Relaxed structures from a DFT study of O at the asymmetric 70° grain boundary (10 -6 -4 1)/(8 -6 -2 -9) in hcp Ru

They can include metastable forms and reference structures, such as a clean host or a free molecule. Learned potentials proposed many of the starting structures, and made any amorphous part.

A form of the boundary (O4Ru236), relaxed in r2SCAN:
240
Lattice="9.7382 0 -0.0062 4.1066 10.3436 -0.0077 2.0097 -4.1763 32.4799" pbc="T T T"
Ru 10.286 10.178 0.017
Ru 6.54 8.143 0.295
Ru 3.919 8.479 0.257
Ru 9.916 6.448 0.517
Ru 2.801 6.112 0.562
Ru 8.797 4.075 0.807
Ru 6.174 4.412 0.777
Ru 2.438 2.375 1.041
Ru 5.057 2.036 1.081
Ru 8.42 0.341 1.3
Ru 1.312 -0.003 1.367
Ru 11.41 8.316 1.643
Ru 8.786 8.659 1.584
Ru 7.668 6.286 1.895
Ru 5.043 6.628 1.869
Ru 3.932 4.253 2.149
Ru 11.055 4.594 2.108
Ru 9.925 2.215 2.394
Ru 7.296 2.551 2.392
Ru 6.167 0.175 2.721
Ru 3.555 0.524 2.67
Ru 6.542 8.487 3.003
Ru 3.92 8.83 2.959
Ru 9.914 6.82 3.212
Ru 12.534 6.471 3.258
Ru 8.807 4.412 3.459
Ru 6.183 4.769 3.475
Ru 2.432 2.727 3.715
Ru 5.046 2.398 3.789
Ru 8.428 0.691 3.949
Ru 1.323 0.359 4.048
Ru 11.4 8.693 4.341
Ru 8.781 9.022 4.321
Ru 7.653 6.663 4.588
Ru 5.048 6.952 4.596
Ru 3.931 4.575 4.796
Ru 11.063 4.942 4.804
Ru 9.945 2.556 5.014
Ru 7.322 2.881 5.065
Ru 6.162 0.567 5.381
Ru 3.537 0.858 5.394
Ru 13.68 9.124 5.618
Ru 6.525 8.843 5.669
Ru 9.947 7.157 5.854
Ru 8.808 4.861 6.005
Ru 12.473 6.88 5.972
Ru 6.189 5.167 6.177
Ru 5.028 2.826 6.373
Ru 8.475 0.905 6.523
Ru 2.369 3.034 6.482
Ru 1.325 0.601 6.757
Ru 4.672 -0.878 6.971
Ru 11.456 8.978 7.075
Ru 3.786 5.062 7.259
Ru 7.734 6.952 7.298
Ru 4.956 7.445 7.37
Ru 9.619 2.845 7.512
Ru 10.877 5.213 7.486
Ru 6.999 2.413 7.878
Ru 3.963 1.396 8.099
Ru 8.046 4.707 8.314
O 6.086 -0.602 8.433
O 7.84 8.489 8.56
Ru 2.065 -0.798 8.758
Ru 5.557 4.487 8.76
Ru 11.388 1.751 8.994
Ru 12.328 6.692 9.008
Ru 2.825 3.997 9.239
Ru 8.838 1.284 9.35
Ru 13.416 9.008 9.287
Ru 9.643 6.29 9.618
Ru 6.152 0.936 9.819
Ru 9.992 3.699 9.829
Ru 10.744 8.658 10.01
Ru 7.34 3.207 10.3
Ru 6.961 5.938 10.252
Ru 3.613 0.596 10.521
Ru 8.127 8.295 10.537
Ru 4.731 2.911 10.739
Ru 4.339 5.56 10.726
Ru 10.718 0.179 10.952
Ru 5.464 7.964 10.985
Ru 11.485 5.242 11.243
Ru 11.861 2.586 11.401
Ru 8.116 -0.151 11.519
Ru 12.622 7.608 11.478
Ru 8.838 4.875 11.797
Ru 9.225 2.197 11.869
Ru 5.458 -0.526 12.076
Ru 9.978 7.236 12.075
Ru 6.233 4.477 12.336
Ru 6.596 1.817 12.387
Ru 2.851 -0.899 12.592
Ru 7.349 6.857 12.65
Ru 3.989 1.472 12.945
Ru 3.637 4.122 12.863
Ru 9.979 -1.263 13.112
Ru 4.742 6.484 13.17
Ru 10.717 3.737 13.421
Ru 11.095 1.122 13.473
Ru 7.372 -1.628 13.661
Ru 11.852 6.098 13.703
Ru 8.099 3.366 13.945
Ru 8.485 0.731 13.98
Ru 8.853 8.352 14.205
Ru 9.225 5.74 14.252
Ru 5.865 0.366 14.533
Ru 5.486 2.986 14.475
Ru 6.602 5.374 14.794
Ru 6.223 7.988 14.752
Ru 2.859 2.63 15.023
Ru 3.237 0.002 15.06
Ru 3.986 5 15.315
Ru 13.342 7.616 15.269
Ru 9.975 2.256 15.549
Ru 10.354 -0.36 15.592
Ru 10.724 7.244 15.803
Ru 11.1 4.639 15.858
Ru 7.737 -0.733 16.128
Ru 7.36 1.886 16.085
Ru 8.474 4.265 16.394
Ru 8.097 6.884 16.351
Ru 4.734 1.512 16.621
Ru 5.11 -1.093 16.676
Ru 5.859 3.895 16.93
Ru 5.48 6.511 16.887
Ru 2.492 -1.465 17.21
Ru 11.848 1.151 17.164
Ru 12.597 6.149 17.419
Ru 12.975 3.521 17.456
Ru 9.611 -1.836 17.727
Ru 9.231 0.777 17.685
Ru 9.969 5.785 17.946
Ru 10.348 3.165 18.004
Ru 6.609 0.411 18.227
Ru 6.981 -2.201 18.274
Ru 7.735 2.785 18.534
Ru 7.349 5.42 18.499
Ru 3.982 0.053 18.776
Ru 8.462 7.78 18.819
Ru 4.739 5.029 19.006
Ru 5.117 2.414 19.058
Ru 11.092 -0.332 19.309
Ru 5.855 7.415 19.367
Ru 11.845 4.679 19.534
Ru 12.197 2.03 19.616
Ru 8.484 -0.706 19.829
Ru 12.983 7.05 19.887
Ru 9.601 1.675 20.143
Ru 9.238 4.334 20.092
Ru 5.856 -1.085 20.404
Ru 10.376 6.677 20.403
Ru 6.609 3.954 20.61
Ru 6.996 1.276 20.682
Ru 3.212 -1.457 21.001
Ru 7.718 6.302 20.96
Ru 3.973 3.565 21.078
Ru 4.349 0.909 21.236
Ru 10.37 -1.813 21.494
Ru 5.116 5.972 21.528
Ru 11.103 3.24 21.74
Ru 11.495 0.591 21.753
Ru 7.706 -2.144 21.942
Ru 12.221 5.555 21.958
Ru 8.873 0.213 22.227
Ru 8.494 2.944 22.179
Ru 5.089 -2.507 22.469
Ru 5.842 2.452 22.65
Ru 9.682 5.215 22.66
Ru 6.191 -0.139 22.862
Ru 6.996 4.868 23.129
Ru 2.417 -2.856 23.193
Ru 13.009 2.154 23.24
Ru 3.506 -0.541 23.471
Ru 4.446 4.401 23.486
Ru 10.277 1.664 23.719
Ru 13.769 6.949 23.721
O 7.994 -2.338 23.919
O 9.748 6.753 24.046
Ru 7.788 1.444 24.165
Ru 11.871 4.755 24.38
Ru 8.835 3.738 24.601
Ru 4.957 0.938 24.993
Ru 6.214 3.306 24.967
Ru 10.878 -1.293 25.109
Ru 8.1 -0.8 25.181
Ru 12.048 1.089 25.22
Ru 4.378 -2.826 25.404
Ru 11.161 7.029 25.508
Ru 14.509 5.551 25.722
Ru 13.465 3.117 25.997
Ru 7.358 5.247 25.957
Ru 10.806 3.325 26.106
Ru 9.645 0.984 26.302
Ru 3.361 -0.728 26.507
Ru 7.026 1.29 26.474
Ru 5.887 -1.005 26.625
Ru 9.309 -2.691 26.81
Ru 2.154 -2.973 26.861
Ru 12.297 5.293 27.085
Ru 9.672 5.585 27.098
Ru 8.512 3.27 27.414
Ru 5.889 3.595 27.465
Ru 4.771 1.209 27.675
Ru 11.903 1.576 27.683
Ru 10.786 -0.801 27.883
Ru 8.181 -0.512 27.891
Ru 4.434 -2.542 28.138
Ru 7.053 -2.87 28.158
Ru 14.511 5.792 28.431
Ru 7.406 5.46 28.53
Ru 10.788 3.753 28.69
Ru 13.402 3.424 28.764
Ru 9.651 1.382 29.005
Ru 7.027 1.739 29.02
Ru 3.3 -0.32 29.221
Ru 5.92 -0.668 29.267
Ru 11.914 -2.679 29.52
Ru 9.292 -2.336 29.476
Ru 12.279 5.627 29.809
Ru 9.667 5.976 29.758
Ru 8.538 3.6 30.087
Ru 5.909 3.937 30.085
Ru 11.902 1.898 30.33
Ru 4.779 1.557 30.371
Ru 10.791 -0.477 30.61
Ru 8.166 -0.135 30.584
Ru 4.424 -2.165 30.836
Ru 7.048 -2.508 30.895
Ru 14.522 6.154 31.112
Ru 7.413 5.81 31.179
Ru 13.396 3.776 31.438
Ru 10.777 4.115 31.398
Ru 9.66 1.739 31.702
Ru 7.037 2.076 31.672
Ru 13.033 0.039 31.917
Ru 5.917 -0.296 31.962
Ru 11.915 -2.328 32.222
Ru 9.294 -1.992 32.184
Ru 5.548 -4.027 32.462

A form of the boundary (O4Ru236), relaxed in r2SCAN:
240
Lattice="9.7382 0 0.0022 4.1066 10.3436 -0.0015 2.1042 -4.2544 32.5262" pbc="T T T"
Ru 10.284 10.18 0.02
Ru 6.54 8.145 0.298
Ru 3.919 8.479 0.26
Ru 9.916 6.448 0.521
Ru 2.801 6.113 0.561
Ru 8.796 4.075 0.806
Ru 6.174 4.412 0.776
Ru 2.438 2.374 1.036
Ru 5.056 2.033 1.079
Ru 8.421 0.342 1.297
Ru 1.314 -0.003 1.367
Ru 11.41 8.315 1.644
Ru 8.785 8.66 1.588
Ru 7.668 6.286 1.897
Ru 5.043 6.627 1.87
Ru 3.931 4.253 2.146
Ru 11.054 4.597 2.105
Ru 9.928 2.216 2.39
Ru 7.3 2.552 2.388
Ru 6.169 0.176 2.72
Ru 3.551 0.524 2.683
Ru 6.539 8.485 3.006
Ru 3.919 8.828 2.96
Ru 9.914 6.82 3.216
Ru 12.531 6.472 3.261
Ru 8.812 4.414 3.459
Ru 6.187 4.771 3.475
Ru 2.432 2.728 3.719
Ru 5.051 2.399 3.768
Ru 8.424 0.691 3.949
Ru 1.314 0.355 4.05
Ru 11.399 8.693 4.346
Ru 8.781 9.02 4.324
Ru 7.656 6.665 4.592
Ru 5.047 6.952 4.598
Ru 3.937 4.57 4.796
Ru 11.069 4.938 4.813
Ru 9.938 2.556 5.005
Ru 7.333 2.884 5.06
Ru 6.153 0.565 5.379
Ru 3.536 0.86 5.363
Ru 13.676 9.115 5.619
Ru 6.53 8.847 5.668
Ru 9.938 7.17 5.868
Ru 8.813 4.853 6.012
Ru 12.462 6.883 5.984
Ru 6.2 5.172 6.173
Ru 5.057 2.807 6.329
Ru 2.371 3.037 6.446
Ru 8.488 0.915 6.514
Ru 1.31 0.593 6.772
Ru 4.654 -0.858 6.985
Ru 11.454 8.993 7.096
Ru 3.809 5.068 7.255
Ru 7.74 6.949 7.31
Ru 4.946 7.448 7.365
Ru 9.701 2.832 7.517
Ru 10.89 5.217 7.497
Ru 7.047 2.392 7.9
Ru 8.086 4.689 8.326
O 6.084 -0.578 8.454
Ru 4.287 1.945 8.457
O 7.859 8.483 8.576
Ru 2.086 -0.827 8.743
Ru 5.579 4.388 8.73
Ru 1.778 1.716 8.959
Ru 12.38 6.655 9.025
Ru 2.873 3.99 9.246
Ru 8.897 1.263 9.347
Ru 13.469 8.976 9.327
Ru 9.699 6.247 9.638
Ru 10.056 3.647 9.841
Ru 6.252 0.912 9.888
Ru 10.8 8.632 10.005
Ru 7.411 3.196 10.323
Ru 7 5.88 10.277
Ru 3.665 0.544 10.545
Ru 8.181 8.251 10.556
Ru 4.403 5.536 10.745
Ru 4.792 2.852 10.811
Ru 10.787 0.148 10.955
Ru 5.522 7.927 11.009
Ru 11.535 5.202 11.278
Ru 11.918 2.546 11.416
Ru 8.182 -0.195 11.543
Ru 12.676 7.57 11.5
Ru 8.9 4.844 11.817
Ru 9.288 2.156 11.881
Ru 5.528 -0.564 12.095
Ru 10.04 7.204 12.087
Ru 6.666 1.787 12.418
Ru 6.3 4.45 12.373
Ru 2.917 -0.944 12.619
Ru 7.411 6.823 12.671
Ru 3.688 4.086 12.885
Ru 4.048 1.43 12.964
Ru 10.043 -1.291 13.133
Ru 4.802 6.45 13.19
Ru 10.78 3.705 13.441
Ru 11.159 1.083 13.487
Ru 7.434 -1.661 13.679
Ru 11.911 6.079 13.735
Ru 8.551 0.695 14.004
Ru 8.165 3.33 13.97
Ru 8.913 8.318 14.227
Ru 9.288 5.708 14.272
Ru 5.545 2.952 14.505
Ru 5.925 0.331 14.554
Ru 6.662 5.338 14.819
Ru 6.285 7.949 14.771
Ru 2.921 2.595 15.044
Ru 3.299 -0.034 15.086
Ru 4.047 4.967 15.338
Ru 13.405 7.579 15.292
Ru 10.417 -0.398 15.611
Ru 10.038 2.226 15.571
Ru 10.785 7.209 15.829
Ru 11.16 4.605 15.879
Ru 7.421 1.851 16.106
Ru 7.797 -0.765 16.151
Ru 8.536 4.23 16.418
Ru 8.159 6.847 16.374
Ru 4.796 1.476 16.646
Ru 5.171 -1.128 16.696
Ru 5.54 6.479 16.914
Ru 5.919 3.856 16.953
Ru 2.551 -1.498 17.233
Ru 11.909 1.114 17.187
Ru 12.658 6.116 17.439
Ru 13.036 3.486 17.481
Ru 9.295 0.744 17.706
Ru 9.671 -1.868 17.754
Ru 10.411 3.129 18.02
Ru 10.031 5.751 17.971
Ru 7.044 -2.236 18.298
Ru 6.669 0.373 18.252
Ru 7.406 5.387 18.521
Ru 7.792 2.752 18.555
Ru 4.046 0.003 18.79
Ru 8.522 7.742 18.846
Ru 4.797 4.999 19.038
Ru 5.176 2.377 19.083
Ru 11.154 -0.368 19.335
Ru 5.913 7.373 19.391
Ru 12.268 1.995 19.64
Ru 11.909 4.652 19.561
Ru 8.545 -0.742 19.853
Ru 13.04 7.025 19.906
Ru 9.29 4.295 20.107
Ru 9.657 1.632 20.152
Ru 5.917 -1.122 20.437
Ru 10.429 6.646 20.43
Ru 6.668 3.925 20.644
Ru 7.057 1.238 20.708
Ru 3.281 -1.489 21.025
Ru 7.775 6.276 20.982
Ru 4.039 3.536 21.108
Ru 4.422 0.88 21.247
Ru 10.434 -1.845 21.516
Ru 5.169 5.933 21.57
Ru 11.164 3.229 21.714
Ru 11.553 0.546 21.779
Ru 7.775 -2.17 21.968
Ru 12.291 5.538 21.979
Ru 8.956 0.201 22.248
Ru 8.545 2.886 22.202
Ru 5.157 -2.55 22.52
Ru 9.704 5.17 22.636
Ru 5.9 2.434 22.684
Ru 6.258 -0.165 22.887
Ru 2.488 -2.894 23.198
Ru 7.06 4.818 23.177
Ru 13.084 2.092 23.279
Ru 3.577 -0.573 23.5
Ru 14.179 4.365 23.565
Ru 10.378 1.693 23.795
Ru 13.871 6.909 23.781
O 8.098 -2.402 23.949
Ru 11.669 4.137 24.068
O 9.872 6.66 24.071
Ru 7.87 1.393 24.199
Ru 8.91 3.69 24.625
Ru 5.067 0.865 25.028
Ru 6.255 3.249 25.007
Ru 11.01 -1.366 25.16
Ru 8.217 -0.867 25.215
Ru 12.147 1.014 25.269
Ru 4.502 -2.911 25.429
Ru 11.303 6.94 25.539
Ru 14.647 5.489 25.752
Ru 7.469 5.166 26.011
Ru 13.586 3.045 26.079
Ru 10.9 3.275 26.196
Ru 9.757 0.91 26.352
Ru 3.494 -0.802 26.541
Ru 7.143 1.228 26.513
Ru 6.019 -1.089 26.656
Ru 2.281 -3.034 26.906
Ru 9.427 -2.765 26.857
Ru 9.803 5.516 27.146
Ru 12.421 5.222 27.161
Ru 8.624 3.197 27.465
Ru 6.018 3.526 27.52
Ru 4.887 1.144 27.711
Ru 12.02 1.512 27.728
Ru 10.909 -0.87 27.927
Ru 8.301 -0.584 27.932
Ru 7.176 -2.939 28.201
Ru 4.558 -2.612 28.179
Ru 14.642 5.727 28.475
Ru 7.532 5.391 28.576
Ru 13.524 3.353 28.806
Ru 10.906 3.683 28.757
Ru 9.77 1.31 29.05
Ru 7.145 1.668 29.065
Ru 6.042 -0.739 29.308
Ru 3.426 -0.39 29.264
Ru 9.418 -2.404 29.518
Ru 12.038 -2.747 29.565
Ru 12.405 5.558 29.841
Ru 9.788 5.906 29.805
Ru 8.657 3.53 30.136
Ru 6.029 3.866 30.135
Ru 4.902 1.484 30.42
Ru 12.025 1.829 30.378
Ru 8.288 -0.205 30.628
Ru 10.914 -0.545 30.655
Ru 7.172 -2.579 30.936
Ru 4.546 -2.234 30.881
Ru 7.535 5.74 31.228
Ru 14.643 6.084 31.157
Ru 10.9 4.048 31.445
Ru 13.519 3.708 31.489
Ru 9.783 1.669 31.749
Ru 7.161 2.007 31.718
Ru 6.041 -0.366 32.004
Ru 13.155 -0.032 31.964
Ru 9.416 -2.063 32.227
Ru 12.038 -2.398 32.265
Ru 5.672 -4.098 32.505

A form of the boundary (O4Ru236), relaxed in r2SCAN:
240
Lattice="9.7382 0 -0.0026 4.1066 10.3436 -0.0035 2.0399 -4.295 32.5051" pbc="T T T"
Ru 10.281 10.179 0.021
Ru 6.539 8.143 0.297
Ru 3.918 8.479 0.259
Ru 9.917 6.446 0.519
Ru 2.803 6.112 0.564
Ru 8.795 4.074 0.809
Ru 6.174 4.412 0.776
Ru 2.437 2.377 1.041
Ru 5.059 2.035 1.079
Ru 8.421 0.344 1.297
Ru 1.315 0 1.363
Ru 11.406 8.319 1.641
Ru 8.783 8.66 1.588
Ru 7.67 6.283 1.895
Ru 5.042 6.633 1.885
Ru 3.933 4.254 2.146
Ru 11.055 4.595 2.105
Ru 9.928 2.213 2.398
Ru 7.302 2.546 2.392
Ru 6.171 0.176 2.725
Ru 3.549 0.524 2.681
Ru 6.541 8.491 3.001
Ru 3.918 8.832 2.958
Ru 9.911 6.821 3.209
Ru 12.52 6.476 3.254
Ru 8.815 4.408 3.459
Ru 6.194 4.762 3.475
Ru 2.434 2.731 3.717
Ru 5.05 2.399 3.771
Ru 1.318 0.361 4.043
Ru 8.437 0.675 3.969
Ru 11.378 8.694 4.323
Ru 8.775 9.023 4.332
Ru 5.044 6.947 4.546
Ru 7.642 6.668 4.594
Ru 3.948 4.572 4.786
Ru 11.069 4.938 4.813
Ru 9.952 2.562 5.012
Ru 7.327 2.892 5.072
Ru 6.153 0.579 5.383
Ru 3.527 0.858 5.37
Ru 13.674 9.093 5.611
Ru 6.536 8.833 5.694
Ru 9.956 7.172 5.848
Ru 8.802 4.867 5.999
Ru 12.476 6.894 6.002
Ru 6.18 5.209 6.199
Ru 5.042 2.819 6.326
Ru 8.49 0.892 6.519
Ru 2.359 3.035 6.466
Ru 1.312 0.559 6.769
Ru 4.659 -0.85 6.976
Ru 11.462 8.984 7.087
Ru 3.751 5.108 7.225
Ru 7.789 6.975 7.28
Ru 9.66 2.825 7.516
Ru 10.835 5.206 7.511
Ru 7.033 2.369 7.888
Ru 8.055 4.683 8.304
O 6.099 -0.58 8.445
Ru 4.247 1.908 8.432
Ru 5.209 6.924 8.496
O 7.928 8.482 8.57
Ru 2.122 -0.878 8.685
Ru 5.545 4.3 8.714
Ru 1.724 1.693 8.965
Ru 12.295 6.634 9.04
Ru 2.838 3.954 9.202
Ru 13.374 8.983 9.342
Ru 8.86 1.253 9.351
Ru 9.634 6.227 9.651
Ru 10.016 3.64 9.84
Ru 6.216 0.898 9.882
Ru 10.766 8.612 10.008
Ru 6.945 5.868 10.249
Ru 7.373 3.19 10.313
Ru 3.617 0.517 10.525
Ru 8.155 8.245 10.559
Ru 4.372 5.548 10.683
Ru 4.739 2.836 10.797
Ru 10.757 0.14 10.947
Ru 5.486 7.908 10.969
Ru 11.508 5.18 11.257
Ru 11.881 2.53 11.407
Ru 8.153 -0.219 11.524
Ru 12.628 7.556 11.511
Ru 8.876 4.812 11.822
Ru 9.25 2.142 11.878
Ru 5.492 -0.577 12.092
Ru 10 7.181 12.085
Ru 6.627 1.767 12.402
Ru 6.253 4.429 12.357
Ru 2.875 -0.964 12.609
Ru 7.371 6.8 12.65
Ru 3.643 4.049 12.889
Ru 4.012 1.41 12.955
Ru 10.002 -1.308 13.133
Ru 4.757 6.429 13.165
Ru 10.741 3.688 13.435
Ru 11.116 1.057 13.471
Ru 7.394 -1.676 13.672
Ru 11.872 6.053 13.726
Ru 8.509 0.684 14
Ru 8.12 3.306 13.953
Ru 8.872 8.297 14.222
Ru 9.248 5.687 14.269
Ru 5.884 0.312 14.544
Ru 5.505 2.935 14.493
Ru 6.619 5.318 14.803
Ru 6.246 7.927 14.755
Ru 2.881 2.575 15.029
Ru 3.257 -0.055 15.078
Ru 4.009 4.949 15.331
Ru 13.369 7.557 15.282
Ru 10.378 -0.418 15.602
Ru 10 2.204 15.565
Ru 10.746 7.194 15.82
Ru 11.118 4.582 15.866
Ru 7.759 -0.783 16.144
Ru 7.38 1.829 16.099
Ru 8.496 4.212 16.406
Ru 8.117 6.825 16.361
Ru 4.758 1.459 16.639
Ru 5.13 -1.153 16.685
Ru 5.876 3.837 16.939
Ru 5.498 6.459 16.902
Ru 2.507 -1.516 17.223
Ru 11.867 1.092 17.174
Ru 12.619 6.096 17.427
Ru 12.995 3.466 17.475
Ru 9.63 -1.886 17.749
Ru 9.257 0.723 17.702
Ru 10.371 3.106 18.012
Ru 9.992 5.729 17.961
Ru 6.628 0.354 18.236
Ru 7.004 -2.256 18.283
Ru 7.367 5.357 18.505
Ru 7.756 2.735 18.551
Ru 4.004 -0.012 18.779
Ru 8.482 7.717 18.832
Ru 4.76 4.985 19.034
Ru 5.135 2.354 19.069
Ru 11.119 -0.388 19.339
Ru 5.874 7.349 19.372
Ru 11.864 4.631 19.549
Ru 12.233 1.992 19.615
Ru 8.505 -0.759 19.854
Ru 13.001 7.005 19.895
Ru 9.623 1.612 20.147
Ru 9.249 4.274 20.102
Ru 5.876 -1.14 20.42
Ru 10.384 6.618 20.412
Ru 6.626 3.9 20.626
Ru 7 1.229 20.682
Ru 3.248 -1.515 20.994
Ru 7.723 6.26 20.98
Ru 3.995 3.511 21.098
Ru 4.369 0.861 21.247
Ru 10.39 -1.867 21.535
Ru 5.119 5.901 21.557
Ru 11.137 3.205 21.708
Ru 11.504 0.493 21.821
Ru 7.721 -2.204 21.946
Ru 12.259 5.524 21.98
Ru 8.503 2.851 22.192
Ru 8.931 0.173 22.256
Ru 5.11 -2.571 22.496
Ru 9.66 5.143 22.623
Ru 5.86 2.401 22.664
Ru 6.242 -0.186 22.854
Ru 2.502 -2.942 23.163
Ru 7.016 4.788 23.154
Ru 13.038 2.088 23.303
Ru 3.581 -0.593 23.465
Ru 14.152 4.348 23.54
Ru 10.331 1.741 23.791
Ru 13.754 6.919 23.82
O 7.948 -2.441 23.934
Ru 10.667 -0.883 24.009
Ru 11.629 4.133 24.072
O 9.777 6.621 24.059
Ru 7.821 1.358 24.2
Ru 8.843 3.672 24.617
Ru 5.041 0.835 24.993
Ru 6.216 3.217 24.988
Ru 8.088 -0.934 25.225
Ru 12.125 0.933 25.28
Ru 4.414 -2.942 25.417
Ru 11.217 6.891 25.529
Ru 14.564 5.482 25.735
Ru 13.517 3.006 26.038
Ru 7.386 5.149 25.985
Ru 10.834 3.222 26.178
Ru 9.697 0.832 26.306
Ru 3.4 -0.853 26.503
Ru 7.074 1.175 26.506
Ru 5.92 -1.131 26.657
Ru 9.34 -2.792 26.81
Ru 2.202 -3.051 26.894
Ru 12.35 5.183 27.134
Ru 9.723 5.462 27.121
Ru 8.549 3.149 27.432
Ru 5.924 3.479 27.493
Ru 4.807 1.103 27.692
Ru 11.929 1.469 27.718
Ru 8.234 -0.627 27.911
Ru 10.832 -0.906 27.959
Ru 7.101 -2.982 28.173
Ru 4.498 -2.653 28.181
Ru 7.439 5.366 28.536
Ru 14.558 5.68 28.461
Ru 10.826 3.642 28.733
Ru 13.442 3.31 28.787
Ru 9.682 1.279 29.03
Ru 7.061 1.633 29.046
Ru 5.965 -0.779 29.295
Ru 3.356 -0.435 29.25
Ru 11.958 -2.791 29.547
Ru 9.335 -2.45 29.504
Ru 12.327 5.517 29.823
Ru 9.705 5.866 29.78
Ru 8.574 3.495 30.113
Ru 5.948 3.828 30.107
Ru 4.821 1.446 30.399
Ru 11.943 1.787 30.358
Ru 10.834 -0.592 30.62
Ru 8.206 -0.242 30.609
Ru 7.094 -2.619 30.917
Ru 4.47 -2.278 30.864
Ru 14.562 6.041 31.141
Ru 7.456 5.697 31.208
Ru 10.817 4.006 31.425
Ru 13.439 3.665 31.464
Ru 9.702 1.629 31.729
Ru 7.081 1.967 31.695
Ru 13.073 -0.07 31.941
Ru 5.959 -0.405 31.985
Ru 11.958 -2.437 32.245
Ru 9.337 -2.102 32.207
Ru 5.595 -4.138 32.484

The guest in the perfect crystal (ORu144), relaxed in r2SCAN:
145
Lattice="13.1043 0 0 -6.1207 12.337 0 0.8628 6.8929 12.0208" pbc="T T T"
Ru 0.63 2.249 0.118
Ru -2.418 8.415 0.119
Ru 0.495 6.017 0.228
Ru -2.565 12.189 0.23
Ru 4.814 4.316 0.448
Ru 1.741 10.485 0.454
Ru 7.738 1.927 0.561
Ru 4.657 8.082 0.605
Ru 8.995 6.374 0.794
Ru 5.936 12.565 0.784
Ru -1.181 4.001 0.9
Ru -4.219 10.193 0.924
Ru 3.142 2.301 1.111
Ru 0.088 8.466 1.128
Ru 2.999 6.07 1.235
Ru -0.051 12.247 1.225
Ru 7.327 4.376 1.453
Ru 4.257 10.543 1.457
Ru 10.249 1.987 1.567
Ru 7.179 8.141 1.606
Ru -1.59 6.447 1.79
Ru -4.653 12.624 1.79
Ru 1.331 4.061 1.896
Ru -1.718 10.224 1.894
Ru 5.652 2.358 2.112
Ru 2.583 8.527 2.129
Ru 5.515 6.138 2.241
Ru 2.454 12.306 2.232
Ru 9.84 4.426 2.464
Ru 6.776 10.599 2.457
Ru 12.76 2.045 2.56
Ru 9.706 8.211 2.576
Ru 0.914 6.512 2.785
Ru -2.14 12.68 2.782
Ru 3.843 4.118 2.895
Ru 0.786 10.29 2.903
Ru 8.162 2.419 3.119
Ru 5.094 8.591 3.142
Ru 8.032 6.188 3.241
Ru 4.962 12.369 3.239
Ru 2.168 2.104 3.544
Ru -0.758 4.493 3.458
Ru -3.814 10.66 3.46
Ru -0.889 8.268 3.564
Ru 3.427 6.573 3.794
Ru 0.374 12.735 3.777
Ru 6.357 4.178 3.899
Ru 3.292 10.35 3.905
Ru 10.674 2.479 4.124
Ru 7.614 8.639 4.131
Ru 10.542 6.251 4.236
Ru 7.473 12.419 4.215
Ru 1.754 4.555 4.449
Ru -1.303 10.718 4.454
Ru -1.422 14.497 4.55
Ru 1.62 8.332 4.568
Ru 5.943 6.634 4.794
Ru 2.874 12.798 4.788
Ru 8.865 4.236 4.905
Ru 5.802 10.41 4.905
Ru 10.131 8.697 5.117
Ru 7.063 14.871 5.111
Ru -0.051 6.315 5.236
Ru -3.107 12.473 5.216
Ru 4.27 4.614 5.45
Ru 1.21 10.781 5.459
Ru 4.131 8.395 5.576
Ru 1.076 14.558 5.561
Ru 8.448 6.687 5.792
Ru 5.388 12.859 5.786
Ru 11.378 4.296 5.907
Ru 8.319 10.449 5.9
Ru -3.489 14.948 6.028
Ru -0.467 8.773 6.117
Ru 2.456 6.375 6.239
Ru -0.584 12.54 6.223
Ru 6.776 4.671 6.461
Ru 3.712 10.846 6.464
Ru 6.642 8.448 6.572
Ru 3.582 14.619 6.573
Ru 7.868 12.848 6.726
Ru 10.963 6.749 6.794
Ru 0.795 4.356 6.883
Ru -2.276 10.51 6.897
Ru 2.042 8.834 7.126
Ru -1.007 14.993 7.115
Ru 4.964 6.435 7.236
Ru 1.909 12.604 7.237
Ru 9.284 4.735 7.465
Ru 6.227 10.896 7.461
Ru 9.153 8.506 7.567
Ru 6.093 14.661 7.554
Ru 0.351 6.819 7.787
Ru -2.619 12.91 7.767
Ru 0.236 10.589 7.905
Ru -2.822 16.753 7.88
Ru 4.556 8.895 8.13
Ru 1.478 15.054 8.124
Ru 7.474 6.498 8.24
Ru 4.424 12.667 8.24
Ru 8.727 14.543 8.28
Ru 8.741 10.951 8.458
Ru 5.672 17.137 8.467
Ru 11.661 8.578 8.571
Ru 2.894 6.881 8.8
Ru -0.174 13.037 8.792
Ru 2.744 10.65 8.911
Ru -0.323 16.819 8.909
Ru 7.063 8.949 9.129
Ru 3.988 15.127 9.123
Ru 9.982 6.564 9.248
Ru 6.93 12.712 9.221
Ru -1.853 11.017 9.462
Ru -4.925 17.42 9.47
Ru 1.065 8.649 9.58
Ru -1.978 14.783 9.562
O 8.111 15.535 9.749
Ru 5.386 6.935 9.796
Ru 2.33 13.098 9.799
Ru 5.257 10.715 9.911
Ru 2.182 16.881 9.911
Ru 9.571 9.012 10.134
Ru 9.457 12.772 10.23
Ru 6.301 15.162 10.22
Ru 12.469 6.653 10.253
Ru 0.653 11.091 10.47
Ru -2.405 17.257 10.469
Ru 3.587 8.704 10.577
Ru 0.519 14.859 10.578
Ru 7.899 6.996 10.801
Ru 4.837 13.15 10.813
Ru 7.768 10.774 10.91
Ru 4.666 16.968 10.923
Ru 12.081 9.076 11.143
Ru -1.154 12.849 11.244
Ru 1.921 6.716 11.268
Ru 9.118 15.227 11.34
Ru 3.157 11.139 11.472
Ru 0.103 17.315 11.469
Ru 6.094 8.757 11.575
Ru 3.02 14.928 11.589
Ru 10.399 7.069 11.815
Ru 7.35 13.22 11.808
Ru 10.279 10.835 11.914
Ru 7.201 17.022 11.948
